Relaxed structures: Fm-3m NaCl(100) on I4/mmm Nd2O2Te(101)

7 cells of NaCl(100) on 4 of Nd2O2Te(101), with [01-3] along [13-1]; the film is strained by +3.4% and −2.1% in the plane and +0.0% along its normal. The learned potential PET-MAD placed the film on the substrate, for up to three pairs of terminations. DFT then relaxed up to 6 Å on each side of the interface, with the rest of the substrate held and the rest of the film rigid, and the same atoms of each slab alone.

The interface (49 Cl, 49 Na, 40 Nd, 40 O and 20 Te atoms), relaxed in r2SCAN+rVV10:
198
Lattice="-6.0684 6.7419 0 -10.114 -6.7419 0 0 0 51.2" pbc="T T F"
Nd -10.114 -6.321 6.863
Nd -12.137 0.421 6.863
Nd -8.091 0.421 6.863
Nd -4.045 0.421 6.863
O -8.091 -5.306 7.002
O -10.114 1.435 7.002
O -6.068 1.435 7.002
O -2.023 1.435 7.002
Te -14.159 -2.011 7.943
Te -10.114 -2.011 7.943
Te -6.068 -2.011 7.943
Te -8.091 4.731 7.943
O -10.113 -5.63 8.985
O -12.136 1.111 8.985
O -8.091 1.112 8.985
O -4.045 1.111 8.985
Nd -12.137 -4.448 9.258
Nd -8.091 -4.448 9.258
Nd -10.114 2.294 9.258
Nd -6.068 2.294 9.258
Nd -12.137 -0.619 10.627
Nd -8.091 -0.619 10.627
Nd -4.046 -0.619 10.627
Nd -6.069 6.123 10.627
O -14.159 0.567 10.935
O -10.114 0.567 10.935
O -6.068 0.567 10.935
O -2.023 0.567 10.935
Te -10.114 -3.1 11.953
Te -6.068 -3.1 11.953
Te -8.091 3.642 11.953
Te -4.046 3.641 11.953
O -12.137 -0.033 12.918
O -8.091 -0.033 12.918
O -4.046 -0.033 12.918
O -6.068 6.709 12.918
Nd -14.16 1.079 13.267
Nd -10.114 1.079 13.267
Nd -6.068 1.079 13.267
Nd -2.023 1.079 13.267
Nd -12.137 -1.751 14.498
Nd -8.091 -1.751 14.498
Nd -4.046 -1.751 14.498
Nd -6.068 4.99 14.498
O -14.16 -0.64 14.847
O -10.114 -0.64 14.847
O -6.068 -0.64 14.847
O -2.023 -0.64 14.847
Te -10.114 -4.314 15.812
Te -12.137 2.428 15.812
Te -8.091 2.428 15.812
Te -4.046 2.428 15.812
O -12.137 -1.247 16.777
O -8.091 -1.247 16.777
O -4.046 -1.247 16.777
O -6.068 5.495 16.777
Nd -14.16 -0.135 17.127
Nd -10.114 -0.135 17.127
Nd -6.068 -0.135 17.127
Nd -2.023 -0.135 17.127
Nd -12.137 -2.965 18.357
Nd -8.091 -2.965 18.357
Nd -10.114 3.777 18.357
Nd -6.068 3.777 18.357
O -14.16 -1.854 18.707
O -10.114 -1.854 18.707
O -6.068 -1.854 18.707
O -8.091 4.888 18.707
Te -10.114 -5.528 19.671
Te -12.137 1.214 19.671
Te -8.091 1.214 19.671
Te -4.046 1.214 19.671
O -12.144 -2.454 20.643
O -8.088 -2.447 20.635
O -4.048 -2.457 20.657
O -6.08 4.276 20.664
Nd -10.115 -1.296 20.939
Nd -6.068 -1.293 20.932
Nd -14.168 -1.312 20.961
Nd -2.027 -1.309 20.95
Nd -12.147 -4.123 22.298
Nd -8.082 -4.142 22.273
Nd -10.13 2.62 22.37
Nd -6.086 2.638 22.382
O -10.106 -3.028 22.519
O -6.067 -3.005 22.526
O -8.124 3.745 22.576
O -4.055 3.741 22.585
Te -10.154 -6.619 23.533
Te -12.184 0.064 23.514
Te -8.14 0.114 23.563
Te -4.071 0.174 23.642
O -8.062 -3.392 24.543
O -12.101 -3.382 24.563
Nd -10.09 -2.282 24.619
Nd -6.096 -2.188 24.615
O -6.09 3.476 24.604
O -10.161 3.457 24.672
Nd -4.047 4.418 24.736
Nd -8.116 4.488 24.694
Na -1.778 1.51 25.935
Na -13.711 1.603 25.965
Cl -14.752 -0.522 27.186
Cl -2.48 -1.081 27.35
Na -5.086 0.54 27.332
Na -10.063 3.129 27.329
Cl -10.039 -2.945 27.413
Cl -3.74 2.862 27.38
Cl -6.302 -1.916 27.462
Cl -11.235 0.756 27.468
Cl -7.553 1.938 27.474
Na -8.75 -0.439 27.613
Na -6.178 4.146 27.726
Na -12.356 -1.611 27.814
Na -2.569 -1.004 30.247
Na -15.002 -0.019 30.215
Cl -5.044 0.415 30.188
Cl -9.931 3.324 30.217
Cl -7.606 -4.421 30.306
Na -10.006 -3.057 30.277
Na -6.328 -2.037 30.283
Cl -8.787 -0.568 30.302
Na -11.282 0.926 30.263
Cl -1.263 1.351 30.285
Na -7.508 1.865 30.288
Na -3.657 2.758 30.302
Cl -6.147 4.265 30.344
Cl -12.523 -1.55 30.389
Na -7.618 -4.414 33.067
Cl -10.074 -2.969 33.067
Cl -6.318 -2.006 33.067
Na -12.531 -1.524 33.067
Cl -2.561 -1.043 33.067
Na -8.774 -0.561 33.067
Cl -14.987 -0.08 33.067
Na -5.017 0.402 33.067
Cl -11.23 0.884 33.067
Na -1.261 1.365 33.067
Cl -7.474 1.847 33.067
Cl -3.717 2.81 33.067
Na -9.93 3.291 33.067
Na -6.173 4.255 33.067
Cl -7.618 -4.414 35.844
Na -10.074 -2.969 35.844
Na -6.318 -2.006 35.844
Cl -12.531 -1.524 35.844
Na -2.561 -1.043 35.844
Cl -8.774 -0.561 35.844
Na -14.987 -0.08 35.844
Cl -5.017 0.402 35.844
Na -11.23 0.884 35.844
Cl -1.261 1.365 35.844
Na -7.474 1.847 35.844
Na -3.717 2.81 35.844
Cl -9.93 3.291 35.844
Cl -6.173 4.255 35.844
Na -7.618 -4.414 38.621
Cl -10.074 -2.969 38.621
Cl -6.318 -2.006 38.621
Na -12.531 -1.524 38.621
Cl -2.561 -1.043 38.621
Na -8.774 -0.561 38.621
Cl -14.987 -0.08 38.621
Na -5.017 0.402 38.621
Cl -11.23 0.884 38.621
Na -1.261 1.365 38.621
Cl -7.474 1.847 38.621
Cl -3.717 2.81 38.621
Na -9.93 3.291 38.621
Na -6.173 4.255 38.621
Cl -7.616 -4.413 41.385
Na -10.061 -2.966 41.414
Na -6.304 -2.003 41.414
Cl -12.528 -1.524 41.385
Na -2.548 -1.04 41.414
Cl -8.771 -0.561 41.385
Na -14.974 -0.077 41.414
Cl -5.015 0.403 41.385
Na -11.217 0.886 41.414
Cl -1.258 1.366 41.385
Na -7.46 1.85 41.414
Na -3.704 2.813 41.414
Cl -9.927 3.292 41.385
Cl -6.171 4.255 41.385
Na -7.612 -4.416 44.118
Na -12.524 -1.527 44.118
Na -8.768 -0.564 44.118
Na -5.011 0.399 44.118
Na -1.254 1.363 44.118
Na -9.924 3.289 44.118
Na -6.167 4.252 44.118
Cl -10.07 -2.973 44.225
Cl -6.313 -2.009 44.225
Cl -2.556 -1.046 44.225
Cl -14.982 -0.083 44.225
Cl -11.226 0.88 44.225
Cl -7.469 1.843 44.225
Cl -3.712 2.806 44.225

The strained slab of Fm-3m NaCl(100) alone (49 Cl and 49 Na atoms), relaxed in r2SCAN+rVV10:
98
Lattice="-6.0684 6.7419 0 -10.114 -6.7419 0 0 0 30.24" pbc="T T F"
Cl -10.09 -2.951 6.74
Cl -6.332 -1.99 6.743
Cl -2.578 -1.027 6.741
Cl -15.003 -0.064 6.744
Cl -11.247 0.898 6.743
Cl -7.491 1.863 6.744
Cl -3.734 2.823 6.744
Na -7.631 -4.401 6.849
Na -12.544 -1.508 6.85
Na -8.786 -0.545 6.848
Na -9.941 3.307 6.849
Na -5.028 0.416 6.85
Na -1.276 1.377 6.851
Na -6.187 4.267 6.852
Na -10.091 -2.951 9.539
Na -6.335 -1.994 9.543
Na -2.589 -1.019 9.546
Na -15.004 -0.065 9.546
Na -11.246 0.897 9.543
Na -7.492 1.864 9.546
Na -3.736 2.826 9.544
Cl -7.636 -4.398 9.576
Cl -12.551 -1.51 9.578
Cl -8.793 -0.544 9.578
Cl -5.03 0.417 9.577
Cl -1.278 1.382 9.579
Cl -9.95 3.308 9.579
Cl -6.197 4.273 9.578
Na -7.638 -4.393 12.342
Cl -10.094 -2.948 12.342
Cl -6.338 -1.985 12.342
Na -12.551 -1.504 12.342
Cl -2.581 -1.022 12.342
Na -8.794 -0.541 12.342
Cl -15.007 -0.059 12.342
Na -5.037 0.423 12.342
Cl -11.25 0.904 12.342
Na -1.281 1.386 12.342
Cl -7.494 1.867 12.342
Cl -3.737 2.83 12.342
Na -9.95 3.312 12.342
Na -6.193 4.275 12.342
Cl -7.638 -4.393 15.119
Na -10.094 -2.948 15.119
Na -6.338 -1.985 15.119
Cl -12.551 -1.504 15.119
Na -2.581 -1.022 15.119
Cl -8.794 -0.541 15.119
Na -15.007 -0.059 15.119
Cl -5.037 0.423 15.119
Na -11.25 0.904 15.119
Cl -1.281 1.386 15.119
Na -7.494 1.867 15.119
Na -3.737 2.83 15.119
Cl -9.95 3.312 15.119
Cl -6.193 4.275 15.119
Na -7.638 -4.393 17.895
Cl -10.094 -2.948 17.895
Cl -6.338 -1.985 17.895
Na -12.551 -1.504 17.895
Cl -2.581 -1.022 17.895
Na -8.794 -0.541 17.895
Cl -15.007 -0.059 17.895
Na -5.037 0.423 17.895
Cl -11.25 0.904 17.895
Na -1.281 1.386 17.895
Cl -7.494 1.867 17.895
Cl -3.737 2.83 17.895
Na -9.95 3.312 17.895
Na -6.193 4.275 17.895
Cl -7.636 -4.392 20.66
Na -10.081 -2.945 20.689
Na -6.324 -1.982 20.689
Cl -12.548 -1.503 20.66
Na -2.568 -1.019 20.689
Cl -8.792 -0.54 20.66
Na -14.994 -0.056 20.689
Cl -5.035 0.423 20.66
Na -11.237 0.907 20.689
Cl -1.278 1.386 20.66
Na -7.48 1.87 20.689
Na -3.724 2.833 20.689
Cl -9.947 3.313 20.66
Cl -6.191 4.276 20.66
Na -7.632 -4.396 23.393
Na -12.545 -1.506 23.393
Na -8.788 -0.543 23.393
Na -5.031 0.42 23.393
Na -1.275 1.383 23.393
Na -9.944 3.309 23.393
Na -6.187 4.272 23.393
Cl -10.09 -2.952 23.5
Cl -6.333 -1.989 23.5
Cl -2.576 -1.026 23.5
Cl -15.002 -0.062 23.5
Cl -11.246 0.901 23.5
Cl -7.489 1.864 23.5
Cl -3.732 2.827 23.5
